Relaxed structures: Fm-3m CoSi2(111) on P63/mmc Ti3Al(0001)

7 cells of CoSi2(111) on 3 of Ti3Al(0001), with [2-31] along [1-100]; the film is strained by +0.1% and +0.1% in the plane and +0.0% along its normal. The learned potential PET-MAD placed the film on the substrate, for up to three pairs of terminations. DFT then relaxed up to 6 Å on each side of the interface, with the rest of the substrate held and the rest of the film rigid, and the same atoms of each slab alone.

The interface (15 Al, 28 Co, 56 Si and 45 Ti atoms), relaxed in r2SCAN+rVV10:
144
Lattice="0 9.9428 0 -8.6107 -4.9714 0 0 0 35.84" pbc="T T F"
Al -2.874 -1.66 7.098
Al -5.745 3.312 7.098
Al -0.004 3.312 7.098
Ti -5.744 -1.764 7.201
Ti -7.267 0.877 7.197
Ti -4.223 0.874 7.204
Ti -1.526 0.877 7.197
Ti -2.873 3.208 7.201
Ti -7.094 5.845 7.204
Ti -4.396 5.848 7.197
Ti -1.353 5.845 7.204
Ti -0.003 8.179 7.201
Ti -8.609 -3.287 9.427
Ti -7.195 -0.84 9.425
Ti -4.283 -0.839 9.428
Ti -1.455 -0.84 9.425
Ti -5.739 1.684 9.427
Ti -7.153 4.133 9.428
Ti -4.325 4.131 9.425
Ti -1.413 4.133 9.428
Ti -2.869 6.656 9.427
Al -5.74 -3.313 9.483
Al -2.869 1.658 9.483
Al 0.001 6.629 9.483
Ti -7.146 -4.126 11.768
Ti -5.74 -1.692 11.768
Al -2.87 -1.657 11.768
Ti -7.205 0.846 11.768
Ti -4.276 0.846 11.768
Ti -1.465 0.846 11.768
Al -5.74 3.314 11.768
Ti -2.87 3.28 11.768
Al 0 3.314 11.768
Ti -4.335 5.817 11.768
Ti -1.405 5.817 11.768
Ti 0 8.251 11.768
Ti -4.355 4.129 13.987
Ti -1.391 4.106 13.987
Ti -2.858 6.68 13.99
Al -5.784 -3.247 14.066
Ti -7.191 -0.845 14.139
Ti -4.281 -0.842 14.138
Al -2.906 1.583 14.064
Al -8.526 1.662 14.066
Ti -5.736 1.678 14.135
Ti -0.056 1.663 14.093
Ti -7.137 4.186 14.091
Ti -1.414 9.059 14.09
Ti -2.914 3.374 16.079
Ti -1.458 5.727 16.085
Ti -4.232 5.811 16.086
Al -0.161 3.271 16.309
Al -5.693 3.478 16.307
Al -2.748 8.165 16.312
Ti -7.126 -4.044 16.41
Ti -1.542 0.824 16.41
Ti -8.551 3.233 16.41
Ti -7.407 0.695 16.739
Ti -4.3 1.11 16.747
Ti -5.498 -1.8 16.753
Si -2.371 2.681 18.306
Si -5.109 5.694 18.31
Si -1.133 6.559 18.305
Si -7.398 -1.423 18.395
Si -3.675 -0.716 18.396
Si -0.001 0.005 18.381
Si -6.15 2.155 18.393
Co -4.443 3.535 18.668
Co -0.835 4.338 18.67
Co -3.336 7.061 18.679
Co -5.742 0.008 18.945
Co -8.138 2.849 19.047
Co -7.005 -3.491 19.053
Co -2.082 0.662 19.05
Si -2.87 4.978 19.625
Si -5.312 -2.122 19.77
Si -7.802 0.701 19.767
Si -4.113 1.444 19.766
Si -0.445 2.155 19.761
Si -6.53 4.287 19.763
Si -1.642 8.491 19.761
Si -4.494 3.564 21.17
Si -0.83 4.268 21.17
Si -3.271 7.089 21.174
Si -6.967 -3.545 21.329
Si -5.735 -0.001 21.265
Si -2.044 0.705 21.325
Si -8.187 2.84 21.324
Co -2.867 4.97 21.922
Co -5.291 -2.132 22.012
Co -7.809 0.678 22.01
Co -4.113 1.452 22.007
Co -0.424 2.159 22.01
Co -6.526 4.261 22.013
Co -1.652 8.495 22.009
Si -7.362 -1.433 22.785
Si -3.684 -0.694 22.784
Si -6.166 2.118 22.784
Si -2.473 2.863 22.778
Si -8.61 4.968 22.779
Si -4.889 5.679 22.78
Si -1.244 6.368 22.779
Si -5.318 -2.142 24.309
Si -7.778 0.699 24.309
Si -4.088 1.409 24.309
Si -0.397 2.119 24.309
Si -6.548 4.25 24.309
Si -2.857 4.96 24.309
Si -1.627 8.511 24.309
Co -7.366 -1.429 25.074
Co -3.675 -0.719 25.074
Co -6.136 2.122 25.074
Co -2.445 2.832 25.074
Co -8.596 4.963 25.074
Co -4.905 5.673 25.074
Co -1.215 6.383 25.074
Si -6.958 -3.563 25.845
Si -5.728 -0.012 25.845
Si -2.038 0.699 25.845
Si -8.188 2.829 25.845
Si -4.498 3.539 25.845
Si -0.808 4.25 25.845
Si -3.268 7.09 25.845
Si -7.364 -1.433 27.371
Si -3.674 -0.723 27.371
Si -6.134 2.118 27.371
Si -2.444 2.828 27.371
Si -8.594 4.958 27.371
Si -4.904 5.669 27.371
Si -1.214 6.379 27.371
Co -6.952 -3.564 28.144
Co -5.722 -0.013 28.144
Co -2.032 0.697 28.144
Co -8.182 2.828 28.144
Co -4.492 3.538 28.144
Co -0.802 4.248 28.144
Co -3.262 7.089 28.144
Si -5.314 -2.141 28.76
Si -7.775 0.699 28.76
Si -4.084 1.41 28.76
Si -0.394 2.12 28.76
Si -6.545 4.25 28.76
Si -2.854 4.961 28.76
Si -1.624 8.512 28.76

The strained slab of Fm-3m CoSi2(111) alone (28 Co and 56 Si atoms), relaxed in r2SCAN+rVV10:
84
Lattice="0 9.9428 0 -8.6107 -4.9714 0 0 0 24" pbc="T T F"
Si -8.593 -4.959 6.772
Si -7.363 -1.408 6.772
Si -3.672 -0.698 6.772
Si -6.133 2.143 6.772
Si -2.442 2.853 6.772
Si -4.902 5.694 6.772
Si -1.212 6.404 6.772
Co -6.952 -3.539 7.425
Co -5.722 0.012 7.425
Co -2.031 0.722 7.425
Co -8.182 2.853 7.425
Co -4.492 3.563 7.425
Co -0.801 4.273 7.425
Co -3.262 7.114 7.425
Si -5.316 -2.123 8.182
Si -7.776 0.717 8.182
Si -4.085 1.428 8.182
Si -0.395 2.138 8.182
Si -6.546 4.268 8.182
Si -2.855 4.979 8.182
Si -1.625 8.53 8.182
Si -6.947 -3.55 9.706
Si -5.717 0.001 9.706
Si -2.027 0.711 9.706
Si -8.178 2.842 9.706
Si -4.487 3.552 9.706
Si -0.797 4.262 9.706
Si -3.257 7.103 9.706
Co -5.312 -2.133 10.478
Co -7.772 0.708 10.478
Co -4.082 1.418 10.478
Co -0.392 2.128 10.478
Co -6.542 4.259 10.478
Co -2.852 4.969 10.478
Co -1.622 8.52 10.478
Si -7.363 -1.425 11.219
Si -3.673 -0.715 11.219
Si -6.133 2.126 11.219
Si -2.443 2.836 11.219
Si -8.593 4.967 11.219
Si -4.903 5.677 11.219
Si -1.213 6.387 11.219
Si -5.324 -2.129 12.764
Si -7.785 0.711 12.764
Si -4.094 1.422 12.764
Si -0.404 2.132 12.764
Si -6.554 4.262 12.764
Si -2.864 4.973 12.764
Si -1.634 8.524 12.764
Co -8.602 -4.968 13.529
Co -7.372 -1.417 13.529
Co -3.682 -0.706 13.529
Co -6.142 2.134 13.529
Co -2.452 2.845 13.529
Co -4.912 5.685 13.529
Co -1.222 6.396 13.529
Si -6.965 -3.55 14.3
Si -5.735 0.001 14.3
Si -2.045 0.711 14.3
Si -8.195 2.842 14.3
Si -4.505 3.552 14.3
Si -0.815 4.262 14.3
Si -3.275 7.103 14.3
Si -7.371 -1.421 15.826
Si -3.681 -0.711 15.826
Si -6.141 2.13 15.826
Si -2.451 2.84 15.826
Si -8.601 4.971 15.826
Si -4.911 5.681 15.826
Si -1.22 6.391 15.826
Co -6.959 -3.551 16.6
Co -5.729 -0.001 16.6
Co -2.038 0.71 16.6
Co -8.189 2.84 16.6
Co -4.499 3.55 16.6
Co -0.808 4.261 16.6
Co -3.269 7.102 16.6
Si -5.321 -2.129 17.215
Si -7.781 0.712 17.215
Si -4.091 1.422 17.215
Si -0.401 2.132 17.215
Si -6.551 4.263 17.215
Si -2.861 4.973 17.215
Si -1.631 8.524 17.215
